Relaxed surfaces of CaTm2Te4 (P2/m)

Miller indices refer to the conventional cell with roughly a = 7.5 Å, b = 4.4 Å, c = 7.7 Å, beta = 108.0°. A slab's termination, or an adsorbate's site, needn't be the most stable one. Unless it was free, the lattice is the bulk crystal's, which may come from another functional.

A (111) slab (4 Ca, 16 Te and 8 Tm atoms), relaxed in r2SCAN:
28
Lattice="8.626 0 0 0.171 8.8408 0 0 0 24.7814" pbc="T T F"
Te 4.397 8.487 7.112
Te 8.779 8.67 7.632
Te 0.12 4.479 7.701
Ca 2.302 2.026 7.754
Te 4.441 4.414 7.79
Tm 6.559 6.64 7.896
Tm 2.298 6.577 7.975
Ca 8.613 0.02 10.75
Tm 4.397 4.403 10.794
Tm 8.703 4.403 10.809
Te 6.533 6.606 10.837
Te 2.245 2.252 10.889
Te 6.515 2.307 10.919
Te 2.273 6.543 10.913
Te 0.066 0.132 13.944
Te 4.326 0.196 13.869
Te 8.709 4.432 13.863
Te 4.354 4.486 13.893
Tm 2.202 2.335 13.988
Tm 6.522 2.336 13.972
Ca 6.611 6.719 14.032
Tm 4.301 0.162 16.806
Tm 0.039 0.098 16.885
Te 2.157 2.324 16.992
Ca 4.296 4.713 17.027
Te 6.478 2.259 17.08
Te 6.617 6.909 17.15
Te 2.372 7.092 17.669

A (001) slab (4 Ca, 16 Te and 8 Tm atoms), relaxed in r2SCAN:
28
Lattice="7.446 0 0 0 8.7095 0 0 0 29.9573" pbc="T T F"
Ca 0.038 0 8.166
Te 1.368 2.205 9.546
Te 1.368 6.505 9.546
Te 4.945 0 9.558
Te 5.018 4.355 9.561
Tm 6.265 2.242 11.288
Tm 2.612 4.355 11.285
Tm 6.265 6.468 11.288
Tm 2.488 0 11.363
Te 0.032 0 13.01
Te 0.12 4.355 13.011
Te 3.771 2.172 13.081
Te 3.771 6.537 13.081
Ca 5.078 0 14.987
Ca 5.116 4.355 14.97
Te 2.629 0 16.946
Te 6.424 2.183 16.877
Te 2.717 4.355 16.947
Te 6.424 6.527 16.877
Tm 0.261 4.355 18.595
Tm 0.137 0 18.672
Tm 3.93 2.113 18.669
Tm 3.93 6.597 18.669
Te 5.177 0 20.396
Te 1.381 2.15 20.411
Te 5.25 4.355 20.399
Te 1.381 6.56 20.411
Ca 2.71 4.355 21.791

A (10-1) slab (6 Ca, 24 Te and 12 Tm atoms), relaxed in r2SCAN:
42
Lattice="4.3548 0 0 0 17.854 0 0 0 33.7601" pbc="T T F"
Te 0 4.309 7.576
Te 0 0.176 7.806
Tm 2.177 2.301 7.931
Te 2.177 11.268 10.252
Ca 0 4.66 10.573
Te 2.177 7.153 10.613
Tm 0 0.149 10.71
Te 2.177 15.775 10.802
Te 2.177 2.304 10.943
Tm 0 9.282 10.901
Ca 0 13.474 10.971
Tm 2.177 7.038 13.709
Te 0 0.118 13.787
Te 0 4.948 13.751
Te 0 9.238 13.763
Tm 2.177 15.878 13.869
Te 0 13.71 14.013
Te 2.177 2.769 16.789
Tm 0 4.89 16.763
Te 2.177 7.055 16.768
Ca 0 0.424 16.88
Ca 0 9.351 16.88
Te 2.177 11.646 16.992
Tm 0 13.812 16.997
Te 2.177 15.932 16.971
Te 0 4.992 19.747
Tm 2.177 2.823 19.891
Te 0 0.729 19.973
Te 0 9.463 19.997
Te 0 13.753 20.009
Tm 2.177 11.663 20.051
Ca 0 5.227 22.789
Te 2.177 16.397 22.818
Tm 0 9.419 22.859
Te 2.177 2.926 22.958
Tm 0 0.698 23.05
Te 2.177 11.549 23.147
Ca 0 14.041 23.187
Te 2.177 7.433 23.508
Tm 2.177 16.401 25.829
Te 0 0.671 25.954
Te 0 14.392 26.184

A (110) slab (8 Ca, 32 Te and 16 Tm atoms), relaxed in r2SCAN:
56
Lattice="8.626 0 0 -4.0549 14.8479 0 0 0 30.1433" pbc="T T F"
Te 4.517 11.703 7.452
Ca 4.439 14.836 7.981
Te 6.58 2.367 8.146
Te 0.207 9.788 8.453
Te 2.202 1.987 8.563
Tm 2.344 11.504 9.515
Tm 4.44 3.731 9.639
Tm -1.905 11.545 9.563
Tm 0.057 3.782 9.729
Te 2.279 5.762 10.31
Te 6.532 5.801 10.436
Te 0.28 13.451 10.371
Te 4.488 13.525 10.749
Ca 0.127 8.022 11.036
Ca 2.22 0.628 11.404
Te 2.446 10.095 12.155
Te -1.942 10.162 12.199
Te 0.088 2.65 12.439
Te 4.482 2.61 12.355
Tm 2.293 4.632 13.209
Tm 6.61 4.645 13.227
Tm 0.282 12.06 13.195
Tm 4.577 12.036 13.252
Te 0.137 6.579 14.103
Te 4.473 6.506 14.17
Te 2.439 13.935 14.24
Te -1.868 13.983 14.187
Ca 2.361 8.642 14.959
Ca 4.406 1.184 15.184
Te 0.272 10.739 15.903
Te 6.629 3.247 16.04
Te 2.293 3.319 15.974
Te 4.58 10.69 15.956
Tm 0.156 5.18 16.916
Tm 4.474 5.194 16.934
Tm -1.866 12.637 16.891
Tm 2.43 12.613 16.949
Te -1.948 7.176 17.705
Te 2.284 7.215 17.789
Te 4.653 14.512 17.945
Te 0.265 14.578 17.989
Ca 4.546 9.198 18.74
Ca 6.64 1.803 19.108
Te -1.776 11.148 19.394
Te 0.234 4.024 19.707
Te 4.487 4.063 19.833
Te 2.432 11.223 19.772
Tm 6.71 6.043 20.414
Tm 2.326 6.094 20.504
Tm 4.616 13.129 20.58
Tm 0.368 13.17 20.629
Te 4.564 7.838 21.58
Te 6.56 0.037 21.69
Te 0.186 7.459 21.997
Ca -1.727 9.838 22.162
Te -1.805 12.971 22.691
